Relaxed structures: P63/mmc Ti2GaN(0001) on Fm-3m Cu(111)

9 cells of Ti2GaN(0001) on 13 of Cu(111), with [2-1-10] along [3-41]; the film is strained by +1.4% and +1.4% in the plane and −0.7% along its normal. The learned potential PET-MAD placed the film on the substrate, for up to three pairs of terminations. DFT then relaxed up to 6 Å on each side of the interface, with the rest of the substrate held and the rest of the film rigid, and the same atoms of each slab alone.

The interface (78 Cu, 18 Ga, 18 N and 36 Ti atoms), relaxed in r2SCAN+rVV10:
150
Lattice="-2.5239 8.7432 0 -6.3098 -6.5574 0 0 0 38.4" pbc="T T F"
Cu -6.309 -3.648 7.529
Cu -3.785 -3.648 7.529
Cu -7.571 -1.462 7.529
Cu -5.047 -1.462 7.529
Cu -2.523 -1.462 7.529
Cu -6.309 0.724 7.529
Cu -3.785 0.724 7.529
Cu -1.261 0.724 7.529
Cu -7.571 2.909 7.529
Cu -5.047 2.909 7.529
Cu -2.523 2.909 7.529
Cu -3.785 5.095 7.529
Cu -2.523 7.281 7.529
Cu -6.31 -5.106 9.557
Cu -5.048 -2.92 9.557
Cu -6.31 -0.734 9.557
Cu -3.786 -0.734 9.557
Cu -1.262 -0.734 9.557
Cu -7.572 1.452 9.557
Cu -5.048 1.452 9.557
Cu -2.524 1.452 9.557
Cu -6.31 3.638 9.557
Cu -3.786 3.638 9.557
Cu -1.262 3.638 9.557
Cu -5.048 5.823 9.557
Cu -2.524 5.823 9.557
Cu -5.043 -4.369 11.589
Cu -6.305 -2.184 11.589
Cu -3.781 -2.184 11.589
Cu -7.567 0.002 11.589
Cu -5.043 0.002 11.589
Cu -2.519 0.002 11.589
Cu -8.829 2.188 11.589
Cu -6.305 2.188 11.589
Cu -3.781 2.188 11.589
Cu -1.257 2.188 11.589
Cu -5.043 4.374 11.589
Cu -2.519 4.374 11.589
Cu -3.781 6.559 11.589
Cu -2.512 -1.461 13.643
Cu -7.562 -1.433 13.649
Cu -6.321 0.73 13.63
Cu -3.776 0.726 13.616
Cu -1.251 0.735 13.633
Cu -7.587 2.925 13.645
Cu -5.057 2.925 13.617
Cu -2.511 2.939 13.618
Cu -3.78 5.125 13.63
Cu -2.525 7.298 13.638
Cu -6.303 -3.627 13.67
Cu -3.783 -3.636 13.667
Cu -5.04 -1.454 13.667
Cu -5.045 1.438 15.601
Cu -2.5 1.502 15.615
Cu -3.811 3.688 15.609
Cu -6.352 -5.061 15.739
Cu -6.267 -0.691 15.733
Cu -3.709 -0.741 15.686
Cu -1.239 -0.711 15.699
Cu -7.591 1.455 15.691
Cu -6.37 3.61 15.691
Cu -1.265 3.744 15.7
Cu -5.037 5.811 15.733
Cu -2.527 5.875 15.704
Cu -5.036 -2.901 15.754
Cu -3.813 2.23 17.524
Cu -4.746 -0.025 17.749
Cu -2.302 0.233 17.741
Cu -6.252 1.917 17.722
Cu -5.166 -4.387 17.842
Cu -3.702 -2.237 17.836
Cu -6.242 -2.077 17.84
Cu -7.586 -0.09 17.81
Cu -8.724 2.192 17.809
Cu -1.37 2.485 17.773
Cu -5.255 4.193 17.763
Cu -2.8 4.488 17.752
Cu -3.824 6.672 17.817
Ti -3.708 2.171 19.938
Ti -4.981 -2.927 19.982
Ti -2.894 -0.782 19.97
Ti -5.856 -0.029 19.964
Ti -0.754 1.435 19.958
Ti -6.693 2.943 19.956
Ti -1.583 4.369 19.961
Ti -4.556 5.125 19.97
Ti -2.464 7.274 19.989
N -6.662 -3.418 21.098
N -4.573 -1.222 21.101
N -7.511 -0.498 21.11
N -2.459 0.952 21.067
N -5.408 1.696 21.056
N -8.343 2.419 21.105
N -3.294 3.878 21.064
N -6.234 4.613 21.101
N -4.143 6.798 21.116
Ti -5.402 -4.625 22.233
Ti -3.303 -2.435 22.237
Ti -6.246 -1.709 22.234
Ti -1.202 -0.246 22.223
Ti -4.144 0.487 22.209
Ti -7.079 1.212 22.219
Ti -2.043 2.659 22.209
Ti -4.975 3.388 22.207
Ti -2.879 5.571 22.224
Ga -4.98 -2.919 24.363
Ga -2.877 -0.733 24.363
Ga -5.822 -0.005 24.363
Ga -0.774 1.452 24.363
Ga -3.718 2.181 24.363
Ga -6.663 2.91 24.363
Ga -1.615 4.367 24.363
Ga -4.56 5.095 24.363
Ga -2.456 7.281 24.363
Ti -5.405 -4.617 26.488
Ti -3.301 -2.431 26.488
Ti -6.246 -1.703 26.488
Ti -1.198 -0.245 26.488
Ti -4.143 0.483 26.488
Ti -7.087 1.212 26.488
Ti -2.039 2.669 26.488
Ti -4.984 3.398 26.488
Ti -2.881 5.583 26.488
N -6.666 -3.402 27.626
N -4.562 -1.216 27.626
N -7.507 -0.487 27.626
N -2.459 0.97 27.626
N -5.404 1.698 27.626
N -8.348 2.427 27.626
N -3.3 3.884 27.626
N -6.245 4.613 27.626
N -4.142 6.799 27.626
Ti -4.982 -2.917 28.765
Ti -2.878 -0.731 28.765
Ti -5.823 -0.002 28.765
Ti -0.775 1.455 28.765
Ti -3.72 2.183 28.765
Ti -6.664 2.912 28.765
Ti -1.616 4.369 28.765
Ti -4.561 5.098 28.765
Ti -2.458 7.284 28.765
Ga -5.396 -4.616 30.907
Ga -3.293 -2.43 30.907
Ga -6.238 -1.701 30.907
Ga -1.19 -0.244 30.907
Ga -4.135 0.484 30.907
Ga -7.079 1.213 30.907
Ga -2.031 2.67 30.907
Ga -4.976 3.399 30.907
Ga -2.873 5.585 30.907

The strained slab of P63/mmc Ti2GaN(0001) alone (18 Ga, 18 N and 36 Ti atoms), relaxed in r2SCAN+rVV10:
72
Lattice="-2.5239 8.7432 0 -6.3098 -6.5574 0 0 0 24" pbc="T T F"
Ti -4.968 -2.934 6.524
Ti -2.864 -0.748 6.524
Ti -5.809 -0.019 6.524
Ti -0.761 1.438 6.524
Ti -3.706 2.167 6.524
Ti -6.65 2.895 6.524
Ti -1.603 4.352 6.524
Ti -4.547 5.081 6.524
Ti -2.444 7.267 6.524
N -6.649 -3.416 7.633
N -4.546 -1.23 7.633
N -7.491 -0.501 7.633
N -2.443 0.956 7.633
N -5.387 1.684 7.633
N -8.332 2.413 7.633
N -3.284 3.87 7.633
N -6.229 4.599 7.633
N -4.126 6.784 7.633
Ti -5.387 -4.628 8.772
Ti -3.283 -2.442 8.773
Ti -6.228 -1.713 8.772
Ti -1.18 -0.256 8.773
Ti -4.125 0.473 8.772
Ti -7.069 1.201 8.772
Ti -2.021 2.658 8.772
Ti -4.966 3.387 8.772
Ti -2.863 5.573 8.772
Ga -4.965 -2.933 10.914
Ga -2.862 -0.747 10.914
Ga -5.807 -0.018 10.914
Ga -0.759 1.439 10.914
Ga -3.703 2.167 10.914
Ga -6.648 2.896 10.914
Ga -1.6 4.353 10.914
Ga -4.545 5.082 10.914
Ga -2.441 7.268 10.914
Ti -5.389 -4.631 13.04
Ti -3.286 -2.445 13.04
Ti -6.231 -1.716 13.04
Ti -1.183 -0.259 13.04
Ti -4.128 0.47 13.04
Ti -7.072 1.198 13.04
Ti -2.024 2.655 13.04
Ti -4.969 3.384 13.04
Ti -2.866 5.57 13.04
N -6.651 -3.415 14.177
N -4.547 -1.23 14.177
N -7.492 -0.501 14.177
N -2.444 0.956 14.177
N -5.389 1.685 14.177
N -8.333 2.413 14.177
N -3.285 3.871 14.177
N -6.23 4.599 14.177
N -4.127 6.785 14.177
Ti -4.967 -2.93 15.316
Ti -2.863 -0.745 15.316
Ti -5.808 -0.016 15.316
Ti -0.76 1.441 15.316
Ti -3.705 2.17 15.316
Ti -6.649 2.898 15.316
Ti -1.601 4.356 15.316
Ti -4.546 5.084 15.316
Ti -2.443 7.27 15.316
Ga -5.381 -4.629 17.459
Ga -3.278 -2.443 17.459
Ga -6.223 -1.715 17.459
Ga -1.175 -0.258 17.459
Ga -4.12 0.471 17.459
Ga -7.064 1.199 17.459
Ga -2.016 2.657 17.459
Ga -4.961 3.385 17.459
Ga -2.857 5.571 17.459

The interface (78 Cu, 18 Ga, 18 N and 36 Ti atoms), relaxed in r2SCAN+rVV10:
150
Lattice="-2.5239 8.7432 0 -6.3098 -6.5574 0 0 0 38.4" pbc="T T F"
Cu -6.309 -3.648 7.619
Cu -3.785 -3.648 7.619
Cu -7.571 -1.462 7.619
Cu -5.047 -1.462 7.619
Cu -2.523 -1.462 7.619
Cu -6.309 0.724 7.619
Cu -3.785 0.724 7.619
Cu -1.261 0.724 7.619
Cu -7.571 2.909 7.619
Cu -5.047 2.909 7.619
Cu -2.523 2.909 7.619
Cu -3.785 5.095 7.619
Cu -2.523 7.281 7.619
Cu -6.31 -5.106 9.647
Cu -5.048 -2.92 9.647
Cu -6.31 -0.734 9.647
Cu -3.786 -0.734 9.647
Cu -1.262 -0.734 9.647
Cu -7.572 1.452 9.647
Cu -5.048 1.452 9.647
Cu -2.524 1.452 9.647
Cu -6.31 3.638 9.647
Cu -3.786 3.638 9.647
Cu -1.262 3.638 9.647
Cu -5.048 5.823 9.647
Cu -2.524 5.823 9.647
Cu -5.043 -4.369 11.679
Cu -6.305 -2.184 11.679
Cu -3.781 -2.184 11.679
Cu -7.567 0.002 11.679
Cu -5.043 0.002 11.679
Cu -2.519 0.002 11.679
Cu -8.829 2.188 11.679
Cu -6.305 2.188 11.679
Cu -3.781 2.188 11.679
Cu -1.257 2.188 11.679
Cu -5.043 4.374 11.679
Cu -2.519 4.374 11.679
Cu -3.781 6.559 11.679
Cu -6.319 -3.636 13.709
Cu -3.779 -3.64 13.708
Cu -7.583 -1.436 13.734
Cu -5.049 -1.434 13.708
Cu -2.515 -1.445 13.734
Cu -6.317 0.744 13.741
Cu -3.783 0.747 13.714
Cu -1.268 0.732 13.74
Cu -7.58 2.907 13.732
Cu -5.047 2.913 13.714
Cu -2.535 2.923 13.715
Cu -3.783 5.107 13.742
Cu -2.529 7.292 13.769
Cu -5.045 -2.896 15.69
Cu -3.789 -0.675 15.738
Cu -6.285 3.643 15.728
Cu -1.293 3.643 15.733
Cu -6.297 -5.093 15.759
Cu -6.334 -0.716 15.765
Cu -1.255 -0.689 15.845
Cu -7.567 1.456 15.843
Cu -5.041 1.465 15.778
Cu -2.528 1.49 15.778
Cu -3.805 3.65 15.778
Cu -2.551 5.844 15.846
Cu -5.045 5.869 15.768
Cu -4.981 -4.335 17.703
Cu -6.333 -2.246 17.704
Cu -3.844 -2.116 17.717
Cu -5.118 -0.029 17.822
Cu -6.261 2.213 17.849
Cu -1.196 2.166 17.813
Cu -2.547 4.332 17.848
Cu -5.062 4.463 17.819
Cu -2.559 0.055 17.854
Cu -3.789 2.198 17.912
Cu -7.604 -0.072 17.953
Cu -8.751 2.216 17.951
Cu -3.845 6.635 17.959
Ga -5.821 -4.693 19.895
Ga -3.112 -2.69 19.905
Ga -6.163 -1.381 19.901
Ga -4.032 0.514 19.926
Ga -2.205 2.82 19.918
Ga -5.115 3.247 19.923
Ga -1.3 -0.365 19.959
Ga -7.206 1.303 19.958
Ga -2.8 5.608 19.961
Ti -6.723 -3.378 22.042
Ti -6.304 4.593 22.043
Ti -4.583 -1.214 22.05
Ti -7.545 -0.468 22.087
Ti -2.493 0.978 22.074
Ti -5.455 1.686 22.071
Ti -8.412 2.422 22.084
Ti -3.359 3.895 22.068
Ti -4.175 6.785 22.092
N -5.03 -2.916 23.177
N -2.917 -0.73 23.206
N -5.858 -0.012 23.209
N -0.822 1.471 23.206
N -3.769 2.183 23.205
N -6.717 2.905 23.201
N -1.669 4.376 23.202
N -4.625 5.091 23.208
N -2.506 7.282 23.23
Ti -5.452 -4.613 24.34
Ti -3.357 -2.438 24.342
Ti -6.288 -1.711 24.343
Ti -2.086 2.67 24.348
Ti -1.248 -0.244 24.356
Ti -4.188 0.477 24.351
Ti -7.13 1.21 24.358
Ti -5.035 3.394 24.35
Ti -2.93 5.575 24.358
Ga -6.714 -3.408 26.482
Ga -4.61 -1.222 26.482
Ga -7.555 -0.493 26.482
Ga -2.507 0.964 26.482
Ga -5.452 1.693 26.482
Ga -8.396 2.421 26.482
Ga -3.348 3.878 26.482
Ga -6.293 4.607 26.482
Ga -4.19 6.793 26.482
Ti -5.453 -4.623 28.611
Ti -3.35 -2.437 28.611
Ti -6.294 -1.709 28.611
Ti -1.247 -0.252 28.611
Ti -4.191 0.477 28.611
Ti -7.136 1.206 28.611
Ti -2.088 2.663 28.611
Ti -5.032 3.391 28.611
Ti -2.929 5.577 28.611
N -5.033 -2.922 29.733
N -2.929 -0.736 29.733
N -5.874 -0.007 29.733
N -0.826 1.45 29.733
N -3.771 2.178 29.733
N -6.715 2.907 29.733
N -1.667 4.364 29.733
N -4.612 5.093 29.733
N -2.509 7.279 29.733
Ti -6.716 -3.412 30.852
Ti -4.612 -1.227 30.852
Ti -7.557 -0.498 30.852
Ti -2.509 0.959 30.852
Ti -5.454 1.688 30.852
Ti -8.398 2.416 30.852
Ti -3.35 3.873 30.852
Ti -6.295 4.602 30.852
Ti -4.192 6.788 30.852

The strained slab of P63/mmc Ti2GaN(0001) alone (18 Ga, 18 N and 36 Ti atoms), relaxed in r2SCAN+rVV10:
72
Lattice="-2.5239 8.7432 0 -6.3098 -6.5574 0 0 0 24" pbc="T T F"
Ga -5.452 -4.633 6.535
Ga -3.349 -2.447 6.535
Ga -6.293 -1.718 6.535
Ga -1.245 -0.261 6.535
Ga -4.19 0.468 6.535
Ga -7.135 1.196 6.535
Ga -2.087 2.653 6.535
Ga -5.031 3.382 6.535
Ga -2.928 5.568 6.535
Ti -6.713 -3.412 8.664
Ti -4.61 -1.226 8.664
Ti -7.555 -0.497 8.664
Ti -2.507 0.96 8.664
Ti -5.451 1.688 8.664
Ti -8.396 2.417 8.664
Ti -3.348 3.874 8.664
Ti -6.293 4.603 8.664
Ti -4.189 6.789 8.664
N -5.03 -2.923 9.829
N -2.926 -0.737 9.829
N -5.871 -0.008 9.829
N -0.823 1.449 9.829
N -3.768 2.178 9.829
N -6.712 2.906 9.829
N -1.665 4.363 9.829
N -4.609 5.092 9.829
N -2.506 7.278 9.829
Ti -5.45 -4.62 10.961
Ti -3.347 -2.435 10.961
Ti -6.291 -1.706 10.961
Ti -1.244 -0.249 10.961
Ti -4.188 0.48 10.961
Ti -7.133 1.208 10.961
Ti -2.085 2.665 10.961
Ti -5.029 3.394 10.961
Ti -2.926 5.58 10.961
Ga -6.713 -3.41 13.089
Ga -4.61 -1.225 13.089
Ga -7.554 -0.496 13.089
Ga -2.506 0.961 13.089
Ga -5.451 1.69 13.089
Ga -8.396 2.418 13.089
Ga -3.348 3.876 13.089
Ga -6.292 4.604 13.089
Ga -4.189 6.79 13.089
Ti -5.452 -4.626 15.218
Ti -3.349 -2.44 15.218
Ti -6.294 -1.712 15.218
Ti -1.246 -0.254 15.218
Ti -4.191 0.474 15.218
Ti -7.135 1.203 15.218
Ti -2.087 2.66 15.218
Ti -5.032 3.388 15.218
Ti -2.929 5.574 15.218
N -5.032 -2.925 16.34
N -2.929 -0.739 16.34
N -5.873 -0.01 16.34
N -0.826 1.447 16.34
N -3.77 2.176 16.34
N -6.715 2.904 16.34
N -1.667 4.361 16.34
N -4.611 5.09 16.34
N -2.508 7.276 16.34
Ti -6.715 -3.415 17.459
Ti -4.612 -1.229 17.459
Ti -7.556 -0.501 17.459
Ti -2.508 0.956 17.459
Ti -5.453 1.685 17.459
Ti -8.398 2.413 17.459
Ti -3.35 3.871 17.459
Ti -6.294 4.599 17.459
Ti -4.191 6.785 17.459
